Relaxed structures: amorphous Sn67In22Si11 oxide

A learned potential made each cell by melting and quenching, and DFT then relaxed it at 0 K.

A cell of the glass, with its volume free (In8O66Si4Sn23), relaxed in r2SCAN+rVV10:
101
Lattice="10.9948 0 0 0 10.9948 0 0 0 10.9948" pbc="T T T"
O 6.851 1.287 0.012
O 3.646 7.705 0.021
O 2.663 10 0.092
O 0.463 3.351 0.41
Sn 4.838 6.094 0.382
Sn 10.105 7.09 0.645
O 5.061 10.667 1.025
O 2.697 1.342 1.405
O 2.616 4.3 1.491
O 10.748 10.645 1.484
Sn 4.004 9.034 1.594
O 0.441 6.084 1.69
O 7.923 10.421 1.651
O 5.209 4.732 1.836
Sn 4.064 3.048 1.873
Sn 6.526 0.813 2.089
O 4.925 7.285 2.118
Sn 0.695 4.221 2.257
O 9.25 7.914 2.285
Sn 1.397 0.231 2.379
O 7.57 2.474 2.549
O 2.272 9.271 2.62
Sn 9.461 9.894 2.812
O 4.947 1.787 3.03
O 0.719 2.123 3.155
O 7.392 5.779 3.21
O 9.925 4.286 3.371
Sn 5.475 5.946 3.568
O 4.645 9.542 3.557
Sn 8.988 2.597 3.873
O 9.533 0.669 4.05
O 6.754 0.339 4.087
O 1.557 4.594 4.105
O 10.968 9.587 4.145
Sn 8.447 7.092 4.155
O 2.186 0.265 4.299
O 8.181 9.099 4.298
O 4.932 4.153 4.507
O 10.479 7.091 4.615
Sn 2.907 9.372 4.607
O 3.872 6.548 4.759
In 5.752 2.218 5.043
Sn 1.169 1.889 5.127
O 6.323 7.495 5.124
Sn 6.001 9.736 5.054
In 10.822 5.13 5.3
Si 0.111 8.446 5.296
Sn 3.124 4.731 5.407
O 7.834 2.631 5.606
O 1.674 8.22 5.596
O 2.886 2.75 5.691
O 10.496 3.008 5.663
O 8.737 5.743 5.78
In 8.982 10.502 5.765
O 5.032 0.545 6.102
O 4.273 9.037 6.101
O 10.206 8.987 6.539
O 1.514 5.189 6.624
Sn 4.893 7.152 6.623
O 7.191 9.985 6.659
O 1.514 0.846 6.809
O 9.879 0.758 7.038
O 4.107 5.344 7.102
Sn 9.107 2.562 7.255
Si 8.231 5.765 7.338
In 3.457 1.378 7.367
O 6.631 5.443 7.351
O 5.083 2.7 7.5
O 10.878 6.711 7.749
In 6.236 0.229 8.029
O 9.019 4.467 8.004
Si 1.296 6.023 8.043
O 8.348 7.241 8.02
O 2.482 7.088 8.368
O 5.365 7.782 8.402
Sn 0.473 0.653 8.535
Sn 5.325 4.383 8.462
O 1.336 9.758 8.492
O 7.623 1.806 8.557
O 10.683 2.573 8.602
In 10.294 8.512 8.663
O 4.358 0.152 8.865
O 1.105 4.891 9.239
O 2.191 1.633 9.405
Sn 7.08 7.933 9.424
O 10.052 10.594 9.436
O 6.945 9.912 9.49
Sn 2.26 8.516 9.752
O 6.578 3.86 9.901
O 4.007 5.011 9.887
Sn 10.234 4.059 9.953
Si 7.433 2.521 10.102
In 2.35 3.618 10.377
O 0.489 7.905 10.407
O 8.88 8.397 10.44
O 9.354 5.688 10.508
Sn 3.695 0.668 10.672
O 8.901 2.769 10.663
In 8.491 10.615 10.685
O 6.584 6.673 10.804
O 4.298 2.578 10.912

A cell of the glass, with its volume free (In8O68Si4Sn24), relaxed in r2SCAN+rVV10:
104
Lattice="10.9547 0 0 0 10.9547 0 0 0 10.9547" pbc="T T T"
O 8.819 0.011 0.219
O 7.678 6.457 0.229
Sn 1.322 3.041 0.341
O 4.807 4.777 0.314
O 10.192 2.772 0.43
O 0.124 9.08 0.461
Sn 3.399 6.227 0.592
Sn 6.255 7.795 0.612
O 2.493 8.043 0.626
Si 4.569 3.267 0.706
O 1.947 4.834 1.084
O 6.089 9.715 1.117
Sn 8.982 4.295 1.163
O 8.548 8.624 1.335
O 9.917 6.105 1.61
O 5.019 6.833 1.886
O 2.061 10.281 1.899
Sn 7.715 10.684 1.891
In 4.302 10.618 1.988
O 1.362 2.293 2.232
O 7.304 3.988 2.2
Sn 1.179 8.472 2.225
O 4.332 3.068 2.287
Si 9.016 7.345 2.273
O 8.635 1.492 2.479
O 6.106 0.829 2.644
O 1.74 6.698 2.832
O 10.113 3.938 2.921
O 7.722 6.867 3.034
O 10.247 7.991 3.198
In 6.092 5.589 3.307
In 10.479 1.864 3.442
Sn 0.384 5.44 3.357
O 4.798 9.212 3.421
Sn 7.12 2.353 3.523
Sn 2.829 2.704 3.573
O 3.473 0.796 3.674
O 10.905 10.711 3.652
O 7.883 9.999 3.786
O 2.049 8.869 4.102
O 1.931 4.42 4.178
O 4.288 6.076 4.266
Sn 1.84 10.819 4.337
O 5.975 3.717 4.404
O 1.236 1.889 4.837
Sn 3.866 8.037 4.755
In 9.618 9.391 4.779
In 6.04 10.226 4.846
O 8.868 2.504 4.946
O 10.521 5.679 5.244
O 6.439 1.357 5.4
O 7.196 5.691 5.4
O 6.028 8.075 5.392
O 3.61 3.015 5.545
Sn 3.081 5.192 5.662
In 8.816 4.439 5.767
O 4.099 9.893 5.801
O 8.713 7.804 5.914
Si 7.212 7.181 6.003
O 9.654 0.1 6.147
O 2.732 7.08 6.142
Sn 5.503 3.187 6.309
O 0.069 8.726 6.424
O 1.763 10.806 6.362
Sn 8.112 1.23 6.711
O 7.182 10.294 6.831
In 1.733 2.212 6.923
O 4.711 5.046 6.885
O 7.447 3.228 7.016
Sn 10.383 6.951 7.025
O 1.931 4.297 7.168
Sn 0.139 10.441 7.485
O 9.166 5.428 7.582
Sn 3.331 10.017 7.613
O 6.925 7.244 7.669
O 4.521 8.245 7.868
O 0.031 1.511 7.995
O 2.941 1.078 8.182
O 5.261 2.503 8.212
Sn 6.329 9.182 8.211
O 0.845 6.393 8.256
Sn 4.773 6.295 8.492
Si 1.634 5.058 8.625
O 5.045 10.643 8.626
O 8.261 1.537 8.796
O 1.735 9.626 8.801
O 6.358 5.153 8.974
O 9.516 7.539 9.077
O 9.934 10.317 9.05
Sn 8.127 6.078 9.236
In 6.967 3.166 9.279
O 3.046 5.589 9.312
O 0.956 3.895 9.501
Sn 4.329 1.328 9.575
Sn 9.962 1.289 9.9
O 7.27 8.818 9.894
O 8.566 4.261 10.141
O 4.811 7.287 10.265
Sn 9.286 9.043 10.419
O 0.909 1.001 10.609
O 3.279 2.646 10.794
Sn 1.815 10.109 10.804
O 5.715 2.286 10.897
O 3.694 10.889 10.91

A cell of the glass, with its volume free (In8O68Si4Sn24), relaxed in r2SCAN+rVV10:
104
Lattice="11.0229 0 0 0 11.0229 0 0 0 11.0229" pbc="T T T"
O 8.737 2.38 0.142
Sn 1.562 7.771 0.193
Sn 8.777 0.362 0.452
Sn 1.423 0.751 0.468
O 2.432 2.78 0.609
Sn 8.908 8.169 0.572
O 6.801 0.065 0.764
O 3.47 0.484 0.979
O 6.108 3.313 0.97
Sn 1.308 4.364 0.974
O 10.407 4.75 1.183
O 7.014 8.432 1.218
Si 4.962 7.659 1.326
Sn 4.317 2.316 1.358
O 3.301 7.532 1.506
O 9.642 9.918 1.459
O 0.08 1.943 1.785
Si 6.572 9.874 1.805
O 8.083 4.743 1.927
O 4.974 9.317 1.866
Sn 9.376 3.144 1.958
O 0.895 7.893 2.103
O 5.51 6.563 2.43
O 1.518 10.814 2.372
O 8.471 1.448 2.525
Sn 6.245 4.584 2.597
O 9.202 7.601 2.562
O 4.328 3.955 2.722
Sn 3.548 10.582 2.788
O 5.006 1.048 2.947
O 1.704 5.199 2.862
In 10.549 9.054 3.149
O 2.283 2.548 3.329
Sn 2.26 7.144 3.305
O 7.127 10.209 3.265
In 9.246 5.832 3.465
Sn 0.816 1.288 3.593
O 9.985 3.871 3.761
Sn 6.994 1.06 3.887
O 3.218 8.891 3.913
O 6.697 3.1 4.062
O 7.177 5.632 4.243
O 10.695 10.751 4.2
Sn 2.819 4.149 4.333
O 3.477 6.103 4.555
O 2.662 0.311 4.658
In 5.454 6.857 4.687
O 0.821 8.148 4.755
O 5.861 8.711 5.075
O 0.062 1.923 5.33
O 10.01 5.939 5.44
O 8.312 1.022 5.502
O 5.848 0.728 5.599
Sn 2.224 9.443 5.642
Sn 10.538 3.887 5.74
Sn 7.082 4.216 5.736
O 3.85 3.106 5.768
O 1.452 4.458 5.926
Sn 10.137 0.197 6.05
Sn 3.969 1.096 6.035
O 9.348 9.311 6.247
O 5.662 5.501 6.348
O 8.738 3.596 6.498
In 10.831 7.427 6.658
O 3.767 10.137 6.712
O 0.984 10.553 6.832
O 2.216 7.806 6.863
In 5.634 9.121 6.995
Sn 7.193 1.249 7.201
O 6.26 3.029 7.156
O 0 2.993 7.638
In 4.537 4.264 7.585
O 9.443 0.62 7.9
O 6.95 10.421 7.852
O 4.454 1.241 7.957
O 7.345 7.85 8.005
O 2.965 5.669 8.15
O 4.694 7.566 8.126
O 11.016 5.87 8.17
Si 3.076 7.298 8.159
Sn 8.707 9.409 8.202
Sn 1.337 4.396 8.28
O 10.579 8.632 8.42
O 2.961 3.2 8.569
In 1.11 9.993 8.868
O 7.587 1.705 9.137
Si 3.572 1.795 9.188
Sn 9.841 2.394 9.187
O 8.628 4.101 9.346
O 5.83 4.854 9.295
Sn 6.376 6.803 9.384
O 2.374 8.142 9.358
O 2.305 0.829 9.557
O 0.361 3.764 10.023
Sn 6.87 3.279 10.109
In 9.955 5.571 10.055
O 8.593 9.712 10.179
O 10.648 0.823 10.322
O 4.723 2.212 10.28
O 8.088 6.645 10.463
O 1.894 5.828 10.841
O 5.121 7.339 10.789
O 10.602 7.382 10.867
O 1.256 9.791 10.927

A cell of the glass, with its volume free (In8O66Si3Sn24), relaxed in r2SCAN+rVV10:
101
Lattice="10.8451 0 0 0 10.8451 0 0 0 10.8451" pbc="T T T"
O 5.205 1.297 0.027
O 8.687 5.872 0.064
Sn 9.565 0.274 0.285
O 1.88 2.714 0.3
O 7.089 3.852 0.254
Sn 8.354 8.059 0.407
Sn 2.316 4.732 0.614
O 2.5 0.134 0.659
Sn 0.97 7.324 0.999
In 4.732 7.554 1.029
Si 8.308 4.623 1.076
Sn 4.514 10.638 1.22
O 9.454 3.541 1.319
O 5.326 5.58 1.332
O 2.875 6.677 1.313
In 6.731 2.149 1.412
O 8.655 9.819 1.523
O 10.707 1.149 1.621
O 6.77 7.91 1.68
O 0.704 5.433 1.776
Sn 1.863 1.604 2.036
O 3.03 3.99 2.341
O 4.094 9.063 2.332
O 6.123 0.173 2.502
O 7.692 5.047 2.502
O 9.229 7.342 2.501
O 3.817 1.205 2.584
O 1.057 8.638 2.552
O 8.27 1.495 2.688
Sn 4.773 4.649 3.019
Sn 9.829 2.635 3.062
O 5.792 2.928 3.161
O 0.944 2.834 3.328
Sn 7.375 6.839 3.266
Sn 7.907 10.4 3.322
O 1.595 0.263 3.587
In 1.371 4.864 3.78
Sn 10.363 8.307 3.78
In 2.835 9.362 3.885
O 5.596 6.231 4.014
Sn 5.225 1.186 4.183
O 9.781 4.349 4.181
O 9.749 10.212 4.162
O 7.491 8.611 4.356
O 0.668 6.7 4.494
O 3.508 4.734 4.698
O 7.113 0.558 4.95
O 4.368 10.436 5.037
O 9.934 1.791 5.096
O 8.165 6.237 5.144
O 3.104 7.651 5.189
Sn 0.75 0.623 5.365
Si 8.86 4.756 5.429
O 7.645 3.707 5.661
O 4.976 2.365 5.831
O 1.278 3.953 5.811
O 10.09 8.229 5.828
O 1.67 9.673 5.762
In 4.623 6.478 5.876
O 2.447 1.406 6.166
Sn 3.202 3.363 6.237
Sn 1.28 7.675 6.153
Sn 8.62 0.736 6.271
Sn 8.053 7.965 6.274
O 9.686 5.025 6.825
O 4.72 4.711 7.035
O 6.179 7.567 6.963
In 3.54 10.505 6.971
O 10.444 0.232 7.129
Sn 6.317 3.419 7.103
O 8.248 9.768 7.137
O 1.938 6.137 7.36
O 7.637 1.796 7.658
Sn 0.73 4.463 7.659
O 3.699 8.532 7.813
O 2.344 3.339 8.116
O 9.059 7.423 8.057
O 0.909 8.413 8.051
O 5.632 10.383 8.135
Sn 10.012 9.365 8.335
O 7.089 4.801 8.466
O 5.304 2.446 8.587
Sn 5.572 8.44 8.791
Sn 8.874 5.602 8.851
O 2.806 0.271 8.957
Sn 2.524 7.322 8.984
Sn 6.524 0.949 9.203
O 10.367 4.345 9.197
O 4.443 6.856 9.609
In 3.388 2.302 9.652
O 7.009 7.428 9.808
O 8.665 9.812 9.773
O 0.318 10.656 9.871
In 5.685 5.12 10.085
O 1.447 6.054 10.078
Si 1.916 10.352 10.108
O 3.879 4.203 10.297
O 2.162 8.758 10.39
O 7.91 1.319 10.61
O 5.113 9.312 10.66
O 10.304 8.063 10.769

A cell of the glass, with its volume free (In8O68Si4Sn24), relaxed in r2SCAN+rVV10:
104
Lattice="10.9341 0 0 0 10.9341 0 0 0 10.9341" pbc="T T T"
O 4.503 1.596 0.047
O 7.51 1.104 0.105
O 1.736 4.348 0.24
Sn 3.265 3.033 0.544
O 10.572 2.33 0.674
Sn 8.658 3.005 0.803
O 8.219 6.988 0.833
In 0.219 5.849 0.879
Sn 1.179 9.262 0.912
O 6.834 3.953 1.113
O 5.376 7.303 1.056
O 5.192 10.126 1.246
In 3.847 5.929 1.379
O 2.073 6.937 1.419
O 10.67 10.57 1.612
Sn 6.864 0.305 1.802
O 9.449 4.691 1.787
O 2.185 2.398 2.144
O 2.252 10.584 2.075
O 4.23 3.97 2.178
O 8.029 9.643 2.2
Sn 7.073 7.693 2.307
O 8.028 1.857 2.44
Sn 0.546 1.334 2.559
O 0.288 8.249 2.555
O 0.526 5.404 2.947
Sn 4.016 10.136 2.929
O 5.437 0.749 3.133
In 6.212 4.087 3.16
O 8.812 7.392 3.343
Si 9.935 4.672 3.396
Sn 9.777 9.494 3.357
Sn 1.659 7.001 3.457
O 5.73 8.783 3.507
O 10.509 3.095 3.587
O 6.209 6.196 3.553
O 3.147 8.437 3.624
O 3.42 5.894 3.699
O 9.993 0.537 3.882
In 2.978 3.403 3.859
O 8.153 4.034 3.917
Sn 8.835 2.181 4.336
Sn 4.703 7.311 4.428
O 1.486 1.613 4.51
O 4.996 3.03 4.584
O 3.663 10.903 4.79
O 9.914 5.465 4.857
O 0.443 9.299 4.856
O 8.542 9.109 5.048
O 7.412 1.078 5.134
Sn 5.324 1.121 5.154
Sn 8.746 7.003 5.289
O 1.995 4.217 5.431
O 1.61 7.04 5.521
In 1.816 10.859 5.723
O 5.922 10.336 6.018
Si 0.624 8.233 6.072
O 9.568 2.591 6.196
In 0.69 2.855 6.214
O 4.395 7.712 6.315
Sn 7.997 10.475 6.406
O 7.314 6.776 6.615
O 10.254 7.465 6.648
O 6.779 3.465 6.821
O 4.494 1.885 6.939
In 2.582 5.544 6.948
O 9.904 10.57 6.893
O 4.408 4.71 7.009
O 1.347 9.195 7.153
O 1.275 1.133 7.326
Si 5.236 3.383 7.27
Sn 5.211 9.183 7.448
O 8.889 4.97 7.68
Sn 8.459 2.957 7.843
O 7.693 1.06 7.909
O 0.954 4.262 7.929
O 7.221 9.311 7.926
O 3.449 10.358 7.89
Si 7.791 6.157 8.056
In 10.7 6.053 8.352
O 1.763 6.881 8.418
Sn 10.808 0.19 8.523
O 8.859 7.153 8.847
O 10.168 2.108 8.889
O 5.27 2.975 8.89
O 4.462 8.03 8.933
Sn 2.408 8.77 8.853
Sn 4.016 1.191 9.022
O 6.555 5.806 9.004
O 5.397 10.621 9.331
Sn 7.42 10.801 9.474
O 2.314 2.172 9.714
O 1.129 10.142 9.748
O 9.339 10.132 9.699
Sn 0.596 3.315 9.844
O 7.961 3.41 9.797
O 10.356 4.961 10.098
Sn 6.146 4.281 10.192
Sn 8.941 8.27 10.491
O 4.277 4.746 10.631
O 7.072 9.121 10.602
Sn 5.049 8.822 10.697
O 10.9 7.842 10.82
O 2.975 8.866 10.82

A cell of the glass, with its volume free (In8O68Si4Sn24), relaxed in r2SCAN+rVV10:
104
Lattice="10.9661 0 0 0 10.9661 0 0 0 10.9661" pbc="T T T"
O 0.668 2.26 0.062
In 4.953 4.96 0.077
Sn 8.514 5.358 0.365
Sn 6.273 8.38 0.426
Sn 3.101 9.051 0.445
O 6.97 0.551 0.455
O 1.919 10.692 0.831
O 6.836 4.319 0.916
Sn 3.328 1.144 0.979
O 7.542 6.975 1.077
O 1.458 8.228 1.143
O 1.035 4.408 1.524
O 4.403 10.343 1.466
In 0.583 6.453 1.641
Sn 10.486 2.957 1.812
O 9.937 8.23 1.781
Sn 0.228 10.031 1.767
O 10.062 0.927 1.898
O 7.112 9.474 2.033
O 9.444 4.779 2.142
O 5.151 8.045 2.236
Sn 7.975 0.404 2.323
O 7.883 2.391 2.341
O 4.763 5.004 2.285
O 2.195 1.743 2.579
O 4.657 1.995 2.618
In 6.163 3.493 2.836
O 2.535 6.633 3.108
Sn 8.384 8.18 3.283
O 9.19 10.073 3.344
Sn 4.488 6.625 3.385
Sn 5.305 9.806 3.369
Si 3.409 1.611 3.671
O 0.174 6.26 3.684
O 0.9 9.835 3.681
O 10.542 3.296 3.94
O 8.082 6.344 3.939
O 6.601 0.32 3.988
O 3.675 0.034 4.088
Sn 9.572 5.116 4.231
Si 1.631 6.376 4.431
O 4.172 8.505 4.549
O 6.756 8.615 4.488
O 5.863 3.744 4.891
Sn 10.398 10.282 5.038
O 3.221 2.424 5.05
O 2.152 5.1 5.246
In 2.474 9.531 5.246
O 9.005 0.784 5.316
O 8.451 3.776 5.331
O 4.97 6.153 5.253
O 9.591 8.431 5.285
O 0.623 0.971 5.418
O 1.543 7.629 5.435
Sn 10.128 2.435 5.777
In 4.05 4.265 5.962
Sn 7.15 0.217 6.074
Si 7.008 3.558 6.072
Sn 5.688 7.915 6.092
O 10.462 5.707 6.211
O 0.941 3.19 6.515
O 5.607 9.948 6.471
O 6.798 2.068 6.576
Sn 2.085 1.558 6.739
O 0.602 9.617 6.654
Sn 10.783 7.685 6.787
O 2.993 10.738 6.983
O 6.612 4.577 7.263
Sn 1.221 4.991 7.264
O 6.981 7.142 7.383
O 3.617 2.575 7.548
O 4.165 8.139 7.451
O 9.457 2.791 7.594
O 8.182 10.358 7.556
O 3.213 5.081 7.675
O 1.22 6.822 8.053
Si 6.804 5.835 8.34
Sn 4.404 10.002 8.298
O 5.809 0.642 8.442
O 0.865 1.089 8.41
O 10.213 8.495 8.577
In 0.799 10.027 8.822
In 3.37 6.829 8.867
O 0.705 4.051 9.046
Sn 4.631 2.103 9.126
O 5.437 5.968 9.237
Sn 10.411 2.358 9.266
O 8.042 5.673 9.37
O 2.666 9.108 9.393
Sn 7.47 10.69 9.382
O 5.764 9.46 9.715
O 8.832 1.185 9.766
O 5.964 3.306 9.785
O 3.673 0.567 9.959
O 8.016 9.015 10.405
Sn 9.762 8.183 10.509
O 2.918 5.566 10.568
Sn 1.793 3.949 10.71
O 10.691 9.928 10.721
In 7.52 2.477 10.926
O 9.381 3.503 10.872
O 10.297 6.313 10.864
O 4.393 7.619 10.884
O 3.567 2.962 10.956
